Relaxed structures from a DFT study of the reaction Si2H6(g) → SiH3* + SiH3* (dissociative adsorption) at the two atoms of one dimer (bare Si and bare Si) on otherwise H-covered Si(001)-2×1, with one Ge atom in the nearest like top site that isn't bonded to the site

They can include metastable forms and reference structures, such as a clean host or a free molecule. Learned potentials proposed many of the starting structures, and made any amorphous part.

A slab (GeH52Si113), relaxed in r2SCAN+rVV10 with the first 64 atoms held:
166
Lattice="15.3748 0 0 0 15.3748 0 0 0 27.5" pbc="T T F"
H 1.922 0.789 6
H 5.766 0.789 6
H 9.609 0.789 6
H 13.453 0.789 6
H 1.922 3.055 6
H 5.766 3.055 6
H 9.609 3.055 6
H 13.453 3.055 6
H 1.922 4.633 6
H 5.766 4.633 6
H 9.609 4.633 6
H 13.453 4.633 6
H 1.922 6.899 6
H 5.766 6.899 6
H 9.609 6.899 6
H 13.453 6.899 6
H 1.922 8.476 6
H 5.766 8.476 6
H 9.609 8.476 6
H 13.453 8.476 6
H 1.922 10.742 6
H 5.766 10.742 6
H 9.609 10.742 6
H 13.453 10.742 6
H 1.922 12.32 6
H 5.766 12.32 6
H 9.609 12.32 6
H 13.453 12.32 6
H 1.922 14.586 6
H 5.766 14.586 6
H 9.609 14.586 6
H 13.453 14.586 6
Si 1.922 1.922 6.968
Si 5.766 1.922 6.968
Si 9.609 1.922 6.968
Si 13.453 1.922 6.968
Si 1.922 5.766 6.968
Si 5.766 5.766 6.968
Si 9.609 5.766 6.968
Si 13.453 5.766 6.968
Si 1.922 9.609 6.968
Si 5.766 9.609 6.968
Si 9.609 9.609 6.968
Si 13.453 9.609 6.968
Si 1.922 13.453 6.968
Si 5.766 13.453 6.968
Si 9.609 13.453 6.968
Si 13.453 13.453 6.968
Si 0 1.922 8.327
Si 3.844 1.922 8.327
Si 7.687 1.922 8.327
Si 11.531 1.922 8.327
Si 0 5.766 8.327
Si 3.844 5.766 8.327
Si 7.687 5.766 8.327
Si 11.531 5.766 8.327
Si 0 9.609 8.327
Si 3.844 9.609 8.327
Si 7.687 9.609 8.327
Si 11.531 9.609 8.327
Si 0 13.453 8.327
Si 3.844 13.453 8.327
Si 7.687 13.453 8.327
Si 11.531 13.453 8.327
Si 3.878 0 9.685
Si 7.657 0.001 9.685
Si 11.566 0 9.683
Si 15.344 0 9.682
Si 3.873 3.843 9.684
Si 7.653 3.842 9.681
Si 11.566 3.842 9.683
Si 15.336 3.845 9.688
Si 3.874 7.688 9.683
Si 7.663 7.688 9.685
Si 11.57 7.689 9.684
Si 15.34 7.688 9.685
Si 3.873 11.531 9.684
Si 7.652 11.532 9.681
Si 11.565 11.531 9.684
Si 15.336 11.529 9.688
Si 9.608 3.833 10.948
Si 9.606 11.535 10.95
Si 1.923 0 10.958
Si 9.612 0.002 10.958
Si 1.919 3.844 10.959
Si 1.921 7.688 10.959
Si 9.618 7.689 10.961
Si 1.919 11.529 10.959
Si 5.768 -0.001 11.126
Si 13.457 0 11.122
Si 5.764 3.839 11.122
Si 13.447 3.853 11.137
Si 5.768 7.69 11.117
Si 13.456 7.689 11.132
Si 5.764 11.533 11.123
Si 13.447 11.52 11.137
Si 1.921 1.922 12.274
Si 9.613 1.922 12.278
Si 1.918 5.766 12.275
Si 9.654 5.755 12.261
Si 1.919 9.608 12.277
Si 9.647 9.617 12.275
Si 1.922 13.452 12.274
Si 9.615 13.454 12.267
Si 5.766 1.921 12.531
Si 13.453 1.92 12.524
Si 5.755 5.769 12.512
Si 13.432 5.776 12.546
Si 5.76 9.608 12.522
Si 5.767 13.451 12.529
Si 13.455 13.453 12.522
Si 13.43 9.599 12.55
Si 7.802 5.743 13.713
Si 0.108 1.922 13.767
Si 3.734 1.921 13.768
Si 7.798 1.904 13.768
Si 11.428 1.926 13.77
Si 0.103 5.769 13.768
Si 3.733 5.764 13.768
Si 11.41 5.846 13.811
Si 11.406 9.529 13.82
Si 0.103 9.605 13.77
Si 3.734 9.609 13.771
Si 7.8 9.647 13.75
Si 7.803 13.45 13.761
Si 0.109 13.452 13.767
Si 3.735 13.453 13.768
Si 11.427 13.45 13.759
Si 8.702 7.687 14.657
Si 0.717 0 14.986
Si 3.125 0 14.987
Si 0.715 3.846 14.985
Si 3.124 3.843 14.987
Ge 8.437 3.844 15.023
Si 10.882 3.869 14.982
Si 0.718 7.686 14.991
Si 3.126 7.686 14.987
Si 0.715 11.529 14.986
Si 3.124 11.532 14.987
Si 8.445 11.545 14.987
Si 10.854 11.515 14.972
Si 8.413 15.364 14.988
Si 10.821 15.372 14.983
Si 10.981 7.683 15.286
H 7.746 7.391 16.198
H 0.183 -0.001 16.381
H 3.661 0 16.381
H 0.184 3.842 16.381
H 3.662 3.847 16.38
H 11.397 3.845 16.383
H 7.854 3.892 16.445
H 0.191 7.685 16.388
H 3.668 7.683 16.38
H 0.185 11.533 16.382
H 3.661 11.532 16.382
H 7.885 11.542 16.373
H 11.375 11.561 16.372
H 7.875 15.361 16.381
H 11.354 15.367 16.378
H 6.263 9.196 16.778
Si 7.212 8.23 17.379
H 9.834 10.012 17.655
H 6.472 7.208 18.162
Si 9.024 9.142 18.534
H 9.837 8.029 19.076
H 8.456 9.938 19.653

A slab (GeH52Si113), relaxed in r2SCAN+rVV10 with the first 64 atoms held:
166
Lattice="15.3748 0 0 0 15.3748 0 0 0 27.5" pbc="T T F"
H 1.922 0.789 6
H 5.766 0.789 6
H 9.609 0.789 6
H 13.453 0.789 6
H 1.922 3.055 6
H 5.766 3.055 6
H 9.609 3.055 6
H 13.453 3.055 6
H 1.922 4.633 6
H 5.766 4.633 6
H 9.609 4.633 6
H 13.453 4.633 6
H 1.922 6.899 6
H 5.766 6.899 6
H 9.609 6.899 6
H 13.453 6.899 6
H 1.922 8.476 6
H 5.766 8.476 6
H 9.609 8.476 6
H 13.453 8.476 6
H 1.922 10.742 6
H 5.766 10.742 6
H 9.609 10.742 6
H 13.453 10.742 6
H 1.922 12.32 6
H 5.766 12.32 6
H 9.609 12.32 6
H 13.453 12.32 6
H 1.922 14.586 6
H 5.766 14.586 6
H 9.609 14.586 6
H 13.453 14.586 6
Si 1.922 1.922 6.968
Si 5.766 1.922 6.968
Si 9.609 1.922 6.968
Si 13.453 1.922 6.968
Si 1.922 5.766 6.968
Si 5.766 5.766 6.968
Si 9.609 5.766 6.968
Si 13.453 5.766 6.968
Si 1.922 9.609 6.968
Si 5.766 9.609 6.968
Si 9.609 9.609 6.968
Si 13.453 9.609 6.968
Si 1.922 13.453 6.968
Si 5.766 13.453 6.968
Si 9.609 13.453 6.968
Si 13.453 13.453 6.968
Si 0 1.922 8.327
Si 3.844 1.922 8.327
Si 7.687 1.922 8.327
Si 11.531 1.922 8.327
Si 0 5.766 8.327
Si 3.844 5.766 8.327
Si 7.687 5.766 8.327
Si 11.531 5.766 8.327
Si 0 9.609 8.327
Si 3.844 9.609 8.327
Si 7.687 9.609 8.327
Si 11.531 9.609 8.327
Si 0 13.453 8.327
Si 3.844 13.453 8.327
Si 7.687 13.453 8.327
Si 11.531 13.453 8.327
Si 3.874 -0.001 9.682
Si 7.654 0 9.684
Si 11.563 -0.001 9.683
Si 15.341 0 9.685
Si 3.883 3.846 9.689
Si 7.654 3.844 9.685
Si 11.564 3.843 9.683
Si 15.344 3.844 9.685
Si 3.878 7.688 9.685
Si 7.649 7.686 9.685
Si 11.557 7.687 9.684
Si 15.344 7.687 9.683
Si 3.882 11.529 9.687
Si 7.651 11.532 9.682
Si 11.567 11.532 9.68
Si 15.346 11.532 9.683
Si 9.61 11.541 10.944
Si 1.921 0 10.958
Si 1.924 3.845 10.959
Si 9.61 3.838 10.956
Si 1.923 7.687 10.959
Si 9.604 7.684 10.96
Si 1.925 11.53 10.959
Si 9.609 15.373 10.957
Si 13.451 -0.001 11.126
Si 13.453 3.842 11.125
Si 5.773 3.854 11.14
Si 5.762 7.688 11.132
Si 13.45 7.686 11.117
Si 5.77 11.522 11.136
Si 13.455 11.536 11.12
Si 5.762 15.372 11.122
Si 1.92 1.923 12.274
Si 9.603 1.918 12.272
Si 1.924 5.767 12.277
Si 9.572 5.759 12.278
Si 1.925 9.609 12.276
Si 9.564 9.619 12.257
Si 1.922 13.453 12.274
Si 9.605 13.452 12.272
Si 5.761 1.918 12.522
Si 13.45 1.921 12.528
Si 5.786 5.778 12.55
Si 13.457 5.769 12.523
Si 5.786 9.601 12.547
Si 13.461 9.608 12.513
Si 5.765 13.452 12.524
Si 13.45 13.452 12.53
Si 11.414 9.652 13.717
Si 0.107 1.922 13.768
Si 3.733 1.922 13.767
Si 7.787 1.901 13.757
Si 11.417 1.917 13.765
Si 11.419 5.735 13.754
Si 0.108 5.766 13.771
Si 3.739 5.77 13.77
Si 7.809 5.873 13.814
Si 7.811 9.535 13.81
Si 0.109 9.611 13.768
Si 3.74 9.607 13.768
Si 7.793 13.44 13.764
Si 11.416 13.45 13.769
Si 0.108 13.453 13.767
Si 3.735 13.452 13.767
Si 10.518 7.702 14.663
Si 0.717 0 14.987
Si 3.125 0 14.986
Si 0.718 3.843 14.987
Si 3.127 3.846 14.986
Si 10.805 3.829 14.994
Ge 8.357 3.862 15.005
Si 0.718 7.689 14.987
Si 3.126 7.689 14.992
Si 0.719 11.533 14.987
Si 3.127 11.529 14.986
Si 8.373 11.507 14.975
Si 10.78 11.531 14.984
Si 8.395 15.362 14.982
Si 10.803 15.372 14.988
Si 8.235 7.704 15.287
H 11.473 7.977 16.208
H 0.181 -0.001 16.381
H 3.659 0 16.381
H 11.34 -0.001 16.381
H 0.18 3.845 16.381
H 3.657 3.842 16.382
H 7.827 3.814 16.447
H 11.375 3.833 16.375
H 0.177 7.692 16.381
H 3.652 7.69 16.389
H 0.181 11.53 16.38
H 3.658 11.533 16.382
H 7.864 11.532 16.379
H 11.341 11.491 16.368
H 7.86 15.367 16.377
H 12.977 6.189 16.796
Si 12.031 7.16 17.394
H 9.434 5.355 17.725
H 12.773 8.2 18.151
Si 10.231 6.261 18.579
H 9.404 7.38 19.086
H 10.809 5.506 19.721

A slab (GeH52Si113), relaxed in r2SCAN+rVV10 with the first 64 atoms held:
166
Lattice="15.3748 0 0 0 15.3748 0 0 0 27.5" pbc="T T F"
H 1.922 0.789 6
H 5.766 0.789 6
H 9.609 0.789 6
H 13.453 0.789 6
H 1.922 3.055 6
H 5.766 3.055 6
H 9.609 3.055 6
H 13.453 3.055 6
H 1.922 4.633 6
H 5.766 4.633 6
H 9.609 4.633 6
H 13.453 4.633 6
H 1.922 6.899 6
H 5.766 6.899 6
H 9.609 6.899 6
H 13.453 6.899 6
H 1.922 8.476 6
H 5.766 8.476 6
H 9.609 8.476 6
H 13.453 8.476 6
H 1.922 10.742 6
H 5.766 10.742 6
H 9.609 10.742 6
H 13.453 10.742 6
H 1.922 12.32 6
H 5.766 12.32 6
H 9.609 12.32 6
H 13.453 12.32 6
H 1.922 14.586 6
H 5.766 14.586 6
H 9.609 14.586 6
H 13.453 14.586 6
Si 1.922 1.922 6.968
Si 5.766 1.922 6.968
Si 9.609 1.922 6.968
Si 13.453 1.922 6.968
Si 1.922 5.766 6.968
Si 5.766 5.766 6.968
Si 9.609 5.766 6.968
Si 13.453 5.766 6.968
Si 1.922 9.609 6.968
Si 5.766 9.609 6.968
Si 9.609 9.609 6.968
Si 13.453 9.609 6.968
Si 1.922 13.453 6.968
Si 5.766 13.453 6.968
Si 9.609 13.453 6.968
Si 13.453 13.453 6.968
Si 0 1.922 8.327
Si 3.844 1.922 8.327
Si 7.687 1.922 8.327
Si 11.531 1.922 8.327
Si 0 5.766 8.327
Si 3.844 5.766 8.327
Si 7.687 5.766 8.327
Si 11.531 5.766 8.327
Si 0 9.609 8.327
Si 3.844 9.609 8.327
Si 7.687 9.609 8.327
Si 11.531 9.609 8.327
Si 0 13.453 8.327
Si 3.844 13.453 8.327
Si 7.687 13.453 8.327
Si 11.531 13.453 8.327
Si 3.877 0 9.684
Si 7.657 0 9.685
Si 11.566 0 9.683
Si 15.343 0 9.683
Si 3.874 3.843 9.685
Si 7.652 3.842 9.681
Si 11.564 3.842 9.684
Si 15.336 3.845 9.688
Si 3.874 7.688 9.683
Si 7.662 7.687 9.685
Si 11.571 7.688 9.684
Si 15.341 7.688 9.685
Si 3.874 11.531 9.684
Si 7.652 11.532 9.681
Si 11.567 11.532 9.682
Si 15.337 11.529 9.688
Si 9.608 11.539 10.946
Si 1.923 -0.001 10.958
Si 9.613 0.002 10.959
Si 1.919 3.844 10.958
Si 9.605 3.836 10.952
Si 1.921 7.687 10.959
Si 9.618 7.688 10.96
Si 1.92 11.529 10.959
Si 5.767 0 11.126
Si 13.456 -0.001 11.123
Si 5.765 3.84 11.125
Si 13.447 3.851 11.136
Si 5.768 7.689 11.117
Si 13.456 7.688 11.132
Si 5.764 11.532 11.123
Si 13.448 11.522 11.135
Si 1.921 1.922 12.274
Si 9.612 1.922 12.278
Si 1.918 5.766 12.276
Si 9.648 5.758 12.267
Si 1.92 9.608 12.278
Si 9.651 9.619 12.265
Si 1.922 13.452 12.274
Si 9.616 13.453 12.268
Si 5.766 1.921 12.531
Si 13.453 1.92 12.524
Si 5.757 5.771 12.518
Si 13.432 5.774 12.543
Si 5.761 9.605 12.522
Si 13.433 9.602 12.545
Si 5.766 13.451 12.527
Si 13.454 13.452 12.524
Si 7.8 5.75 13.731
Si 7.807 9.643 13.738
Si 0.108 1.921 13.767
Si 3.734 1.921 13.768
Si 7.798 1.903 13.768
Si 11.428 1.926 13.77
Si 0.101 5.767 13.765
Si 3.732 5.764 13.77
Si 11.411 5.845 13.809
Si 11.41 9.531 13.81
Si 0.103 9.606 13.767
Si 3.735 9.607 13.774
Si 11.426 13.448 13.765
Si 0.109 13.451 13.767
Si 3.736 13.452 13.768
Si 7.802 13.45 13.758
Si 8.712 7.691 14.667
Si 0.717 -0.001 14.986
Si 3.125 -0.001 14.987
Si 0.714 3.845 14.985
Si 3.123 3.842 14.987
Ge 8.438 3.841 15.026
Si 10.883 3.869 14.983
Si 0.71 7.685 14.987
Si 3.115 7.684 14.987
Si 0.716 11.528 14.986
Si 3.126 11.531 14.988
Si 8.44 11.541 14.976
Si 10.849 11.509 14.975
Si 8.412 15.362 14.987
Si 10.82 15.372 14.984
Si 10.997 7.687 15.279
H 7.886 7.504 16.309
H 3.662 -0.001 16.381
H 0.182 3.843 16.381
H 3.66 3.845 16.381
H 11.4 3.843 16.383
H 7.859 3.879 16.449
H 0.183 7.685 16.384
H 3.642 7.679 16.385
H 6.075 9.109 16.378
H 0.185 11.531 16.382
H 3.663 11.531 16.383
H 7.865 11.534 16.358
H 11.355 11.539 16.38
H 0.184 15.373 16.381
H 7.873 15.359 16.38
H 11.351 15.368 16.38
Si 6.961 8.306 17.251
H 6.185 7.238 17.928
H 9.542 10.014 17.912
Si 8.368 9.525 18.668
H 7.597 10.665 19.224
H 8.803 8.629 19.767
